Relaxed structures from a DFT study of an adlayer of AlF on Al/Ir-terminated IrAl(110)

They can include metastable forms and reference structures, such as a clean host or a free molecule. Learned potentials proposed many of the starting structures, and made any amorphous part.

A slab (Al42F10Ir32), relaxed in rev-vdW-DF2 with the first 32 atoms held:
84
Lattice="10.4141 0 0 -3.4714 9.8185 0 0 0 22.5" pbc="T T F"
Ir 0.868 1.227 6
Al 3.471 1.227 6
Ir 6.075 1.227 6
Al 8.678 1.227 6
Al 0 3.682 6
Ir 2.603 3.682 6
Al 5.207 3.682 6
Ir 7.81 3.682 6
Ir -0.868 6.136 6
Al 1.736 6.136 6
Ir 4.339 6.136 6
Al 6.943 6.136 6
Al -1.736 8.591 6
Ir 0.868 8.591 6
Al 3.471 8.591 6
Ir 6.075 8.591 6
Al 0 0 8.126
Ir 2.603 0 8.126
Al 5.207 0 8.126
Ir 7.81 0 8.126
Ir -0.868 2.455 8.126
Al 1.736 2.455 8.126
Ir 4.339 2.455 8.126
Al 6.943 2.455 8.126
Al -1.736 4.909 8.126
Ir 0.868 4.909 8.126
Al 3.471 4.909 8.126
Ir 6.075 4.909 8.126
Ir -2.603 7.364 8.126
Al 0 7.364 8.126
Ir 2.603 7.364 8.126
Al 5.207 7.364 8.126
Al 3.476 1.232 10.222
Al 0.014 3.674 10.237
Ir -0.876 6.136 10.241
Al 1.737 6.145 10.227
Al -1.74 8.578 10.223
Ir 0.845 8.607 10.243
Ir 0.875 1.22 10.258
Ir 6.089 1.238 10.273
Al 8.68 1.218 10.271
Ir 2.616 3.693 10.254
Al 5.218 3.7 10.264
Ir 7.811 3.679 10.261
Ir 4.354 6.133 10.309
Al 6.926 6.118 10.263
Al 3.471 8.608 10.269
Ir 6.052 8.576 10.272
Al 7.03 2.473 12.346
Al 8.685 4.885 12.28
Al 6.887 9.8 12.275
Ir 4.329 2.428 12.402
Al 1.745 2.487 12.363
Al 3.497 4.85 12.42
Ir 0.871 4.92 12.407
Ir -2.581 7.334 12.435
Al 0.01 7.346 12.402
Ir 2.548 7.384 12.373
Ir -0.882 9.798 12.445
Al 1.741 9.785 12.361
Ir -0.8 2.451 12.501
Al 5.259 7.358 12.456
Ir 7.768 0.015 12.609
Ir 6.072 4.881 12.717
Al 3.495 1.208 14.325
Al 2.158 5.887 14.388
Al -1.964 8.775 14.366
Al 5.579 3.123 14.52
Al -0.094 4.257 14.536
Al 3.755 8.116 14.454
Al 7.596 6.141 14.578
Al 9.841 1.479 14.685
Al 6.969 1.018 14.828
Al 4.749 5.768 14.909
F 0.41 0.098 15.322
F -1.63 4.932 15.277
F -1.845 7.546 15.631
F 0.163 2.845 15.667
F 0.921 5.38 15.651
F 3.07 9.279 15.727
F 8.507 1.23 15.842
F 4.863 4.11 15.844
F 6.379 6.144 15.869
F 3.162 1.139 15.968

A slab (Al43F11Ir32), relaxed in rev-vdW-DF2 with the first 32 atoms held:
86
Lattice="10.4141 0 0 -3.4714 9.8185 0 0 0 22.5" pbc="T T F"
Ir 0.868 1.227 6
Al 3.471 1.227 6
Ir 6.075 1.227 6
Al 8.678 1.227 6
Al 0 3.682 6
Ir 2.603 3.682 6
Al 5.207 3.682 6
Ir 7.81 3.682 6
Ir -0.868 6.136 6
Al 1.736 6.136 6
Ir 4.339 6.136 6
Al 6.943 6.136 6
Al -1.736 8.591 6
Ir 0.868 8.591 6
Al 3.471 8.591 6
Ir 6.075 8.591 6
Al 0 0 8.126
Ir 2.603 0 8.126
Al 5.207 0 8.126
Ir 7.81 0 8.126
Ir -0.868 2.455 8.126
Al 1.736 2.455 8.126
Ir 4.339 2.455 8.126
Al 6.943 2.455 8.126
Al -1.736 4.909 8.126
Ir 0.868 4.909 8.126
Al 3.471 4.909 8.126
Ir 6.075 4.909 8.126
Ir -2.603 7.364 8.126
Al 0 7.364 8.126
Ir 2.603 7.364 8.126
Al 5.207 7.364 8.126
Ir 0.855 1.203 10.216
Al 0.009 3.672 10.244
Ir 2.596 3.689 10.249
Ir -0.842 6.126 10.25
Al 1.734 6.128 10.238
Ir 4.377 6.16 10.235
Al -1.709 8.577 10.24
Al 3.487 1.234 10.259
Ir 6.074 1.234 10.324
Al 8.658 1.2 10.258
Al 5.215 3.694 10.286
Ir 7.791 3.669 10.273
Al 6.956 6.124 10.27
Ir 0.878 8.6 10.255
Al 3.475 8.61 10.282
Ir 6.07 8.582 10.269
Al 1.69 2.314 12.296
Al -1.727 4.894 12.251
Al 3.564 5.016 12.252
Al -3.441 9.766 12.289
Al 7.008 2.412 12.418
Ir 9.551 2.392 12.425
Al 0.036 7.326 12.414
Ir 2.552 7.325 12.388
Al 5.315 7.356 12.395
Ir -0.826 9.809 12.435
Al 1.742 9.773 12.45
Ir 4.252 2.564 12.498
Ir -2.513 7.346 12.457
Ir 0.944 4.753 12.577
Ir 6.09 4.924 12.721
Ir 4.333 9.76 12.686
Al 2.828 3.652 14.357
Al -0.397 3.868 14.399
Al 5.763 3.148 14.516
Al 1.957 6.077 14.493
Al 3.827 8.039 14.479
Al -1.824 8.857 14.522
Al 3.799 0.896 14.561
Al 9.395 1.179 14.58
Al 7.637 6.167 14.61
Al 6.517 0.793 14.928
Al 4.784 5.716 14.946
F 0.213 0.002 15.226
F -1.627 4.876 15.277
F 2.793 2.263 15.496
F -0.187 2.623 15.643
F -1.97 7.46 15.651
F -0.596 9.568 15.678
F 1.011 6.488 15.83
F 3.11 8.977 15.843
F 8.18 1.091 15.864
F 5.002 4.046 15.9
F 6.381 6.099 15.878

A slab (Al43F11Ir32), relaxed in rev-vdW-DF2 with the first 32 atoms held:
86
Lattice="10.4141 0 0 -3.4714 9.8185 0 0 0 22.5" pbc="T T F"
Ir 0.868 1.227 6
Al 3.471 1.227 6
Ir 6.075 1.227 6
Al 8.678 1.227 6
Al 0 3.682 6
Ir 2.603 3.682 6
Al 5.207 3.682 6
Ir 7.81 3.682 6
Ir -0.868 6.136 6
Al 1.736 6.136 6
Ir 4.339 6.136 6
Al 6.943 6.136 6
Al -1.736 8.591 6
Ir 0.868 8.591 6
Al 3.471 8.591 6
Ir 6.075 8.591 6
Al 0 0 8.126
Ir 2.603 0 8.126
Al 5.207 0 8.126
Ir 7.81 0 8.126
Ir -0.868 2.455 8.126
Al 1.736 2.455 8.126
Ir 4.339 2.455 8.126
Al 6.943 2.455 8.126
Al -1.736 4.909 8.126
Ir 0.868 4.909 8.126
Al 3.471 4.909 8.126
Ir 6.075 4.909 8.126
Ir -2.603 7.364 8.126
Al 0 7.364 8.126
Ir 2.603 7.364 8.126
Al 5.207 7.364 8.126
Ir 0.848 1.235 10.238
Al 3.472 1.231 10.239
Al -0.007 3.683 10.239
Ir 2.617 3.693 10.242
Ir -0.877 6.146 10.241
Al -1.741 8.596 10.239
Ir 6.082 1.218 10.264
Al 8.676 1.225 10.256
Al 5.224 3.678 10.279
Ir 7.788 3.685 10.274
Ir 4.351 6.141 10.259
Al 6.942 6.118 10.278
Al 1.74 6.16 10.253
Ir 0.885 8.579 10.277
Al 3.457 8.585 10.289
Ir 6.066 8.579 10.254
Al -1.725 4.94 12.342
Al 3.515 4.954 12.26
Al 5.178 7.345 12.306
Ir 2.575 0.027 12.382
Al 5.221 0.018 12.393
Al 6.918 2.417 12.395
Al 1.719 2.454 12.356
Ir 0.885 4.906 12.39
Al -0.014 7.323 12.371
Al -3.46 9.816 12.381
Ir 4.315 2.441 12.453
Ir -0.867 2.456 12.462
Ir 7.798 7.377 12.462
Ir 4.373 9.813 12.491
Ir 6.15 4.847 12.784
Ir 2.517 7.407 12.758
Al -0.069 3.845 14.397
Al -1.356 8.418 14.447
Al 3.461 1.137 14.464
Al 4.331 3.865 14.538
Al 2.225 5.39 14.514
Al 8.733 1.223 14.551
Al 6.735 6.871 14.623
Al 3.861 8.542 14.631
Al 7.128 4.124 14.996
Al 1.119 7.976 15.05
F 4.723 0.183 15.317
F -1.471 4.606 15.268
F 5.164 7.441 15.287
F 7.744 2.487 15.479
Al 1.331 2.095 15.621
F -2.709 8.107 15.647
F 7.954 0.045 15.718
F -0.184 0.981 15.65
F 1.261 6.211 15.803
F 5.555 3.582 15.855
F 6.932 5.674 15.963
F 2.7 8.18 15.986

A slab (Al43F11Ir32), relaxed in rev-vdW-DF2 with the first 32 atoms held:
86
Lattice="10.4141 0 0 -3.4714 9.8185 0 0 0 22.5" pbc="T T F"
Ir 0.868 1.227 6
Al 3.471 1.227 6
Ir 6.075 1.227 6
Al 8.678 1.227 6
Al 0 3.682 6
Ir 2.603 3.682 6
Al 5.207 3.682 6
Ir 7.81 3.682 6
Ir -0.868 6.136 6
Al 1.736 6.136 6
Ir 4.339 6.136 6
Al 6.943 6.136 6
Al -1.736 8.591 6
Ir 0.868 8.591 6
Al 3.471 8.591 6
Ir 6.075 8.591 6
Al 0 0 8.126
Ir 2.603 0 8.126
Al 5.207 0 8.126
Ir 7.81 0 8.126
Ir -0.868 2.455 8.126
Al 1.736 2.455 8.126
Ir 4.339 2.455 8.126
Al 6.943 2.455 8.126
Al -1.736 4.909 8.126
Ir 0.868 4.909 8.126
Al 3.471 4.909 8.126
Ir 6.075 4.909 8.126
Ir -2.603 7.364 8.126
Al 0 7.364 8.126
Ir 2.603 7.364 8.126
Al 5.207 7.364 8.126
Al 1.726 6.128 10.248
Ir 4.345 6.124 10.25
Al -1.725 8.595 10.242
Ir 0.869 8.592 10.229
Al 3.475 8.578 10.225
Ir 6.082 8.582 10.24
Ir 0.875 1.229 10.257
Al 3.485 1.243 10.274
Al 8.691 1.227 10.277
Ir 6.082 1.257 10.267
Al -0.001 3.674 10.284
Ir 2.608 3.668 10.269
Al 5.204 3.68 10.29
Ir 7.815 3.677 10.264
Ir -0.87 6.133 10.251
Al 6.939 6.137 10.252
Al 5.199 0.005 12.249
Al 3.466 4.899 12.306
Al 8.683 4.878 12.323
Al 6.918 9.798 12.335
Al 1.711 2.422 12.365
Al 6.962 2.543 12.384
Ir 2.585 7.338 12.416
Ir -2.579 7.39 12.437
Al 0.014 7.352 12.384
Al 5.204 7.364 12.406
Ir 4.33 9.73 12.404
Ir -0.85 9.805 12.449
Ir 0.847 4.91 12.481
Ir 6.085 4.976 12.512
Ir 9.557 2.377 12.583
Ir 4.362 2.475 12.675
Al 8.175 1.33 14.417
Al 3.01 8.912 14.404
Al 7.231 6.181 14.521
Al -1.988 8.686 14.492
Al 3.915 0.021 14.579
Al 2.528 6.103 14.58
Al 2.824 2.912 14.714
Al 4.895 4.657 14.678
Al -0.078 4.886 14.711
Al 5.781 1.871 14.767
Al 0.367 1.999 14.87
F -1.724 5.346 15.3
F 0.903 0.3 15.426
F -0.452 8.571 15.533
F 5.925 5.769 15.727
F 1.028 5.973 15.669
F 3.143 7.58 15.659
F 7.561 7.604 15.661
F 3.579 1.377 15.78
F 9.245 1.366 15.836
F 5.431 3.307 15.854
F -0.044 3.552 15.877

A slab (Al44F12Ir32), relaxed in rev-vdW-DF2 with the first 32 atoms held:
88
Lattice="10.4141 0 0 -3.4714 9.8185 0 0 0 22.5" pbc="T T F"
Ir 0.868 1.227 6
Al 3.471 1.227 6
Ir 6.075 1.227 6
Al 8.678 1.227 6
Al 0 3.682 6
Ir 2.603 3.682 6
Al 5.207 3.682 6
Ir 7.81 3.682 6
Ir -0.868 6.136 6
Al 1.736 6.136 6
Ir 4.339 6.136 6
Al 6.943 6.136 6
Al -1.736 8.591 6
Ir 0.868 8.591 6
Al 3.471 8.591 6
Ir 6.075 8.591 6
Al 0 0 8.126
Ir 2.603 0 8.126
Al 5.207 0 8.126
Ir 7.81 0 8.126
Ir -0.868 2.455 8.126
Al 1.736 2.455 8.126
Ir 4.339 2.455 8.126
Al 6.943 2.455 8.126
Al -1.736 4.909 8.126
Ir 0.868 4.909 8.126
Al 3.471 4.909 8.126
Ir 6.075 4.909 8.126
Ir -2.603 7.364 8.126
Al 0 7.364 8.126
Ir 2.603 7.364 8.126
Al 5.207 7.364 8.126
Ir 0.859 1.198 10.227
Ir 6.091 1.266 10.233
Ir -0.877 6.107 10.227
Ir 4.355 6.175 10.233
Al 3.467 1.24 10.277
Al 8.662 1.212 10.29
Al 0.009 3.672 10.271
Ir 2.598 3.697 10.267
Al 5.199 3.706 10.319
Ir 7.791 3.679 10.255
Al 1.731 6.15 10.277
Al 6.927 6.122 10.291
Al -1.727 8.581 10.271
Ir 0.862 8.606 10.267
Al 3.464 8.615 10.319
Ir 6.056 8.588 10.255
Al 5.262 0.21 12.269
Al 1.646 2.264 12.32
Al 8.651 4.864 12.305
Al 3.527 5.12 12.269
Al -0.089 7.173 12.321
Al 6.915 9.773 12.305
Al 6.984 2.474 12.399
Al 5.248 7.384 12.4
Ir 9.548 2.425 12.473
Ir 7.813 7.335 12.474
Ir 4.131 2.565 12.589
Ir 0.957 4.764 12.623
Ir 2.396 7.474 12.589
Ir -0.778 9.673 12.625
Ir 6.035 4.901 12.86
Ir 4.299 9.81 12.861
Al 2.792 3.717 14.315
Al 1.056 8.627 14.316
Al 9.277 1.256 14.641
Al 5.686 3.127 14.602
Al -0.272 4.027 14.625
Al 7.542 6.165 14.642
Al 3.95 8.036 14.603
Al -2.008 8.937 14.627
Al 3.643 1.113 14.707
Al 1.908 6.022 14.707
Al 6.464 0.781 15.054
Al 4.728 5.69 15.054
F -1.728 4.892 15.303
F -3.464 9.802 15.305
F 2.627 2.448 15.581
F 0.888 7.357 15.581
F -0.285 2.577 15.672
F -2.02 7.486 15.672
F 0.821 4.893 15.839
F -0.914 9.8 15.841
F 8.075 1.211 15.967
F 4.957 4.065 16.007
F 6.339 6.122 15.966
F 3.225 8.975 16.008

A slab (Al44F12Ir32), relaxed in rev-vdW-DF2 with the first 32 atoms held:
88
Lattice="10.4141 0 0 -3.4714 9.8185 0 0 0 22.5" pbc="T T F"
Ir 0.868 1.227 6
Al 3.471 1.227 6
Ir 6.075 1.227 6
Al 8.678 1.227 6
Al 0 3.682 6
Ir 2.603 3.682 6
Al 5.207 3.682 6
Ir 7.81 3.682 6
Ir -0.868 6.136 6
Al 1.736 6.136 6
Ir 4.339 6.136 6
Al 6.943 6.136 6
Al -1.736 8.591 6
Ir 0.868 8.591 6
Al 3.471 8.591 6
Ir 6.075 8.591 6
Al 0 0 8.126
Ir 2.603 0 8.126
Al 5.207 0 8.126
Ir 7.81 0 8.126
Ir -0.868 2.455 8.126
Al 1.736 2.455 8.126
Ir 4.339 2.455 8.126
Al 6.943 2.455 8.126
Al -1.736 4.909 8.126
Ir 0.868 4.909 8.126
Al 3.471 4.909 8.126
Ir 6.075 4.909 8.126
Ir -2.603 7.364 8.126
Al 0 7.364 8.126
Ir 2.603 7.364 8.126
Al 5.207 7.364 8.126
Al 0.021 3.696 10.245
Ir -0.895 6.149 10.23
Al -1.751 8.588 10.229
Ir 0.874 8.608 10.223
Ir 0.873 1.235 10.259
Al 3.478 1.24 10.26
Ir 6.094 1.219 10.26
Al 8.696 1.209 10.28
Ir 2.628 3.667 10.29
Al 5.2 3.669 10.281
Ir 7.797 3.673 10.258
Al 1.732 6.142 10.253
Ir 4.335 6.126 10.29
Al 6.923 6.126 10.257
Al 3.488 8.598 10.278
Ir 6.055 8.596 10.261
Al 5.214 0.018 12.296
Al 7.009 2.38 12.278
Al -1.716 4.859 12.307
Al 0.007 7.422 12.315
Al 0.003 0.013 12.359
Al 1.763 2.43 12.395
Al 3.449 4.915 12.385
Ir 0.789 5.013 12.396
Ir 7.8 7.349 12.442
Al 5.205 7.358 12.366
Ir -0.89 9.782 12.422
Ir -0.804 2.476 12.471
Ir 2.578 7.431 12.468
Ir 4.332 2.42 12.641
Ir 6.067 4.887 12.592
Ir 4.429 9.766 12.814
Al 7.471 5.735 14.438
Al 5.757 3.133 14.523
Al 2.091 5.822 14.469
Al -1.884 8.574 14.475
Al 3.412 0.826 14.583
Al 8.713 1.931 14.648
Al 0.674 3.474 14.559
Al 2.59 8.599 14.66
Al -0.522 5.788 14.794
Al 4.847 5.428 14.896
Al 3.207 3.49 14.955
Al 5.295 8.954 15.019
F 4.781 7.19 15.331
F 1.302 9.679 15.306
F -0.659 7.54 15.399
F 7.158 2.443 15.463
F 6.98 8.436 15.518
F 2.08 0.078 15.62
F -0.646 3.014 15.744
F 2.094 7.181 15.734
F 9.207 0.681 15.85
F 6.494 5.683 15.935
F 3.533 1.996 15.999
F 3.704 9.155 15.975

A slab (Al44F12Ir32), relaxed in rev-vdW-DF2 with the first 32 atoms held:
88
Lattice="10.4141 0 0 -3.4714 9.8185 0 0 0 22.5" pbc="T T F"
Ir 0.868 1.227 6
Al 3.471 1.227 6
Ir 6.075 1.227 6
Al 8.678 1.227 6
Al 0 3.682 6
Ir 2.603 3.682 6
Al 5.207 3.682 6
Ir 7.81 3.682 6
Ir -0.868 6.136 6
Al 1.736 6.136 6
Ir 4.339 6.136 6
Al 6.943 6.136 6
Al -1.736 8.591 6
Ir 0.868 8.591 6
Al 3.471 8.591 6
Ir 6.075 8.591 6
Al 0 0 8.126
Ir 2.603 0 8.126
Al 5.207 0 8.126
Ir 7.81 0 8.126
Ir -0.868 2.455 8.126
Al 1.736 2.455 8.126
Ir 4.339 2.455 8.126
Al 6.943 2.455 8.126
Al -1.736 4.909 8.126
Ir 0.868 4.909 8.126
Al 3.471 4.909 8.126
Ir 6.075 4.909 8.126
Ir -2.603 7.364 8.126
Al 0 7.364 8.126
Ir 2.603 7.364 8.126
Al 5.207 7.364 8.126
Ir 0.892 1.209 10.249
Al 3.501 1.235 10.244
Ir 6.067 1.24 10.182
Ir 7.794 3.632 10.216
Ir 0.903 8.608 10.211
Al 8.687 1.158 10.301
Al 0.024 3.662 10.272
Ir 2.623 3.682 10.304
Al 5.204 3.667 10.285
Ir -0.845 6.105 10.272
Al 1.762 6.131 10.28
Ir 4.37 6.13 10.288
Al 6.983 6.138 10.314
Al -1.719 8.534 10.285
Al 3.54 8.604 10.288
Ir 6.1 8.581 10.275
Al 7.044 2.231 12.281
Al 1.828 2.357 12.347
Al 8.645 4.667 12.268
Al 0.203 7.433 12.319
Al 1.992 9.789 12.25
Al 3.516 4.893 12.418
Al 5.356 7.318 12.419
Al -3.321 9.73 12.355
Ir -0.772 9.781 12.411
Ir -0.77 2.402 12.476
Ir 6.08 4.845 12.488
Ir 2.686 7.366 12.473
Ir 4.409 2.338 12.636
Ir 0.828 4.947 12.624
Ir -2.242 7.063 12.831
Ir 4.735 9.648 13.092
Al -0.825 5.852 14.442
Al -1.692 8.762 14.435
Al 3.946 0.508 14.521
Al 0.592 3.237 14.458
Al 5.707 3.388 14.495
Al 2.073 5.964 14.609
Al 8.588 1.841 14.689
Al 6.759 6.053 14.659
Al 3.119 8.582 14.688
Al 3.085 3.111 14.871
F 5.508 0.107 15.315
Al 5.766 9.054 15.274
F 7.079 2.574 15.388
F -2.855 9.572 15.511
F 8.215 5.358 15.581
F -0.323 8.884 15.566
F -0.721 3.106 15.67
Al 4.402 5.215 15.661
F 0.392 5.793 15.731
F 2.091 7.453 15.685
F 3.395 1.559 15.864
F 6.489 7.454 15.854
F 4.249 8.5 16.135
F 8.949 0.822 16.159

A slab (Al45F13Ir32), relaxed in rev-vdW-DF2 with the first 32 atoms held:
90
Lattice="10.4141 0 0 -3.4714 9.8185 0 0 0 22.5" pbc="T T F"
Ir 0.868 1.227 6
Al 3.471 1.227 6
Ir 6.075 1.227 6
Al 8.678 1.227 6
Al 0 3.682 6
Ir 2.603 3.682 6
Al 5.207 3.682 6
Ir 7.81 3.682 6
Ir -0.868 6.136 6
Al 1.736 6.136 6
Ir 4.339 6.136 6
Al 6.943 6.136 6
Al -1.736 8.591 6
Ir 0.868 8.591 6
Al 3.471 8.591 6
Ir 6.075 8.591 6
Al 0 0 8.126
Ir 2.603 0 8.126
Al 5.207 0 8.126
Ir 7.81 0 8.126
Ir -0.868 2.455 8.126
Al 1.736 2.455 8.126
Ir 4.339 2.455 8.126
Al 6.943 2.455 8.126
Al -1.736 4.909 8.126
Ir 0.868 4.909 8.126
Al 3.471 4.909 8.126
Ir 6.075 4.909 8.126
Ir -2.603 7.364 8.126
Al 0 7.364 8.126
Ir 2.603 7.364 8.126
Al 5.207 7.364 8.126
Ir 0.885 1.223 10.183
Ir 6.06 1.248 10.193
Al 0.032 3.664 10.245
Ir -0.882 6.129 10.233
Ir 4.354 6.112 10.226
Al 3.48 1.173 10.332
Al 8.695 1.179 10.284
Ir 2.654 3.634 10.274
Al 5.232 3.668 10.317
Ir 7.805 3.676 10.252
Al 1.76 6.106 10.259
Al 6.964 6.118 10.301
Al -1.676 8.607 10.326
Ir 0.91 8.575 10.314
Al 3.524 8.6 10.287
Ir 6.112 8.584 10.299
Al 0.265 0.051 12.312
Al 5.513 0.071 12.284
Al 7.12 2.287 12.258
Al -1.661 4.813 12.32
Al 3.578 4.859 12.341
Al -0.019 7.153 12.321
Al 5.257 7.2 12.258
Al 1.838 2.268 12.36
Ir -0.735 2.417 12.421
Ir 0.958 4.822 12.46
Ir 2.643 7.294 12.525
Ir 4.38 2.423 12.722
Ir 6.186 4.791 12.711
Ir -2.584 7.33 12.669
Ir -0.451 9.544 12.994
Ir 4.641 9.632 13.106
Al 1.286 8.375 14.286
Al 6.341 8.452 14.366
Al 8.657 1.742 14.632
Al 6.178 2.978 14.562
Al 0.117 3.698 14.581
Al 2.024 5.71 14.582
Al 3.188 3.437 14.673
Al 3.969 7.676 14.658
F 1.607 2.531 14.835
Al 8.146 6.184 14.754
Al 4.168 0.965 14.945
Al 5.273 5.569 14.959
Al -1.435 9.014 15.096
F -1.359 4.787 15.233
Al 6.644 0.382 15.333
F 1.207 7.107 15.561
F -3.115 9.284 15.695
F -0.628 2.543 15.786
F 1.035 4.697 15.838
F -1.373 7.369 15.834
F 5.531 4.029 15.95
F 6.838 6.085 15.951
F 3.681 2.361 16.054
F 3.362 8.519 16.162
F 2.999 0.024 16.311
F 8.099 0.876 16.275

A slab (Al45F13Ir32), relaxed in rev-vdW-DF2 with the first 32 atoms held:
90
Lattice="10.4141 0 0 -3.4714 9.8185 0 0 0 22.5" pbc="T T F"
Ir 0.868 1.227 6
Al 3.471 1.227 6
Ir 6.075 1.227 6
Al 8.678 1.227 6
Al 0 3.682 6
Ir 2.603 3.682 6
Al 5.207 3.682 6
Ir 7.81 3.682 6
Ir -0.868 6.136 6
Al 1.736 6.136 6
Ir 4.339 6.136 6
Al 6.943 6.136 6
Al -1.736 8.591 6
Ir 0.868 8.591 6
Al 3.471 8.591 6
Ir 6.075 8.591 6
Al 0 0 8.126
Ir 2.603 0 8.126
Al 5.207 0 8.126
Ir 7.81 0 8.126
Ir -0.868 2.455 8.126
Al 1.736 2.455 8.126
Ir 4.339 2.455 8.126
Al 6.943 2.455 8.126
Al -1.736 4.909 8.126
Ir 0.868 4.909 8.126
Al 3.471 4.909 8.126
Ir 6.075 4.909 8.126
Ir -2.603 7.364 8.126
Al 0 7.364 8.126
Ir 2.603 7.364 8.126
Al 5.207 7.364 8.126
Ir 0.856 1.229 10.247
Al 3.487 1.237 10.248
Ir 6.074 1.214 10.216
Ir -0.856 6.13 10.202
Ir 4.317 6.156 10.203
Al -1.722 8.582 10.239
Al 8.694 1.19 10.292
Al 0.045 3.692 10.314
Ir 2.624 3.703 10.3
Al 5.252 3.725 10.294
Ir 7.855 3.675 10.304
Al 1.733 6.12 10.328
Al 6.949 6.083 10.307
Ir 0.887 8.557 10.255
Al 3.472 8.557 10.322
Ir 6.061 8.557 10.255
Al 6.973 2.302 12.227
Al 1.733 2.375 12.322
Al -1.456 4.953 12.343
Al 3.641 5.035 12.31
Al 5.377 7.153 12.328
Al 6.953 9.736 12.318
Al 1.818 9.769 12.301
Al 0.045 7.234 12.375
Ir -2.478 7.377 12.44
Ir -0.789 9.808 12.41
Ir 4.365 2.511 12.511
Ir -0.821 2.325 12.649
Ir 4.382 9.639 12.631
Ir 2.47 7.37 12.93
Ir 1.095 4.71 13.182
Ir 6.468 4.745 13.171
Al 8.116 3.371 14.319
Al 3.848 0.976 14.395
Al 2.951 3.576 14.404
Al -1.802 8.776 14.438
Al 4.317 7.918 14.585
Al 5.724 2.805 14.664
Al -0.083 1.604 14.831
Al 7.554 6.309 14.779
Al 1.296 8.524 14.83
Al 7.344 0.784 14.868
Al 2.411 5.979 15.098
Al 5.01 5.426 15.272
F 1.05 0.394 15.422
Al 0.004 4.582 15.385
F -1.208 5.976 15.529
F -0.414 8.331 15.53
F 2.982 2.136 15.561
F 7.531 7.901 15.634
F 8.97 1.031 15.83
F 0.553 2.844 15.933
F 8.806 3.743 15.927
F 3.774 9.114 15.926
F 5.154 3.679 16.141
F 6.54 5.781 16.247
F 1.871 7.452 16.153
F 1.192 5.212 16.509

A slab (Al45F13Ir32), relaxed in rev-vdW-DF2 with the first 32 atoms held:
90
Lattice="10.4141 0 0 -3.4714 9.8185 0 0 0 22.5" pbc="T T F"
Ir 0.868 1.227 6
Al 3.471 1.227 6
Ir 6.075 1.227 6
Al 8.678 1.227 6
Al 0 3.682 6
Ir 2.603 3.682 6
Al 5.207 3.682 6
Ir 7.81 3.682 6
Ir -0.868 6.136 6
Al 1.736 6.136 6
Ir 4.339 6.136 6
Al 6.943 6.136 6
Al -1.736 8.591 6
Ir 0.868 8.591 6
Al 3.471 8.591 6
Ir 6.075 8.591 6
Al 0 0 8.126
Ir 2.603 0 8.126
Al 5.207 0 8.126
Ir 7.81 0 8.126
Ir -0.868 2.455 8.126
Al 1.736 2.455 8.126
Ir 4.339 2.455 8.126
Al 6.943 2.455 8.126
Al -1.736 4.909 8.126
Ir 0.868 4.909 8.126
Al 3.471 4.909 8.126
Ir 6.075 4.909 8.126
Ir -2.603 7.364 8.126
Al 0 7.364 8.126
Ir 2.603 7.364 8.126
Al 5.207 7.364 8.126
Ir 0.901 1.202 10.233
Ir 6.056 1.26 10.208
Al 0.004 3.664 10.238
Ir 7.783 3.71 10.224
Ir -0.903 6.139 10.178
Ir 4.342 6.128 10.242
Ir 6.1 8.575 10.231
Al 8.671 1.195 10.272
Ir 2.618 3.665 10.274
Al 1.726 6.152 10.254
Al 6.935 6.153 10.348
Ir 0.856 8.613 10.288
Al 3.495 8.647 10.315
Al 3.469 1.218 10.36
Al 5.198 3.683 10.366
Al -1.743 8.597 10.359
Al 7.13 2.376 12.232
Al 10.222 0.124 12.316
Al 5.457 0.16 12.345
Al 8.618 4.933 12.304
Al 3.462 4.957 12.348
Al -0.231 7.239 12.291
Al 5.092 7.39 12.28
Al 1.729 2.351 12.419
Ir -0.766 2.524 12.399
Ir 0.805 4.944 12.36
Ir 2.529 7.406 12.488
Ir 4.208 2.521 12.723
Ir 6.101 4.825 12.78
Ir 7.515 7.612 12.937
Ir -0.569 9.661 12.938
Ir 7.668 0.47 13.895
Al 1.082 8.417 14.293
Al 1.869 5.69 14.446
Al 6.059 2.611 14.459
Al -0.161 3.717 14.465
Al 6.001 8.755 14.543
Al 3.692 7.877 14.727
Al 3.475 3.721 14.769
Al 7.971 6.154 14.802
Al 5.195 5.798 14.924
Al -1.75 8.901 14.952
Al 3.749 1.002 15.068
F -1.367 4.85 15.3
F 0.958 6.953 15.434
F 1.052 4.398 15.636
Al 8.322 1.731 15.744
F 2.829 2.439 15.832
F 7.205 3.155 15.847
Al 6.105 0.226 15.861
F -1.561 7.354 15.89
F 7.105 9.337 15.851
F -0.564 2.514 15.983
F 4.738 4.298 15.991
F 6.683 5.951 16.025
F 2.609 0.019 16.223
F 3.053 8.363 16.481
F 7.448 0.956 17.108
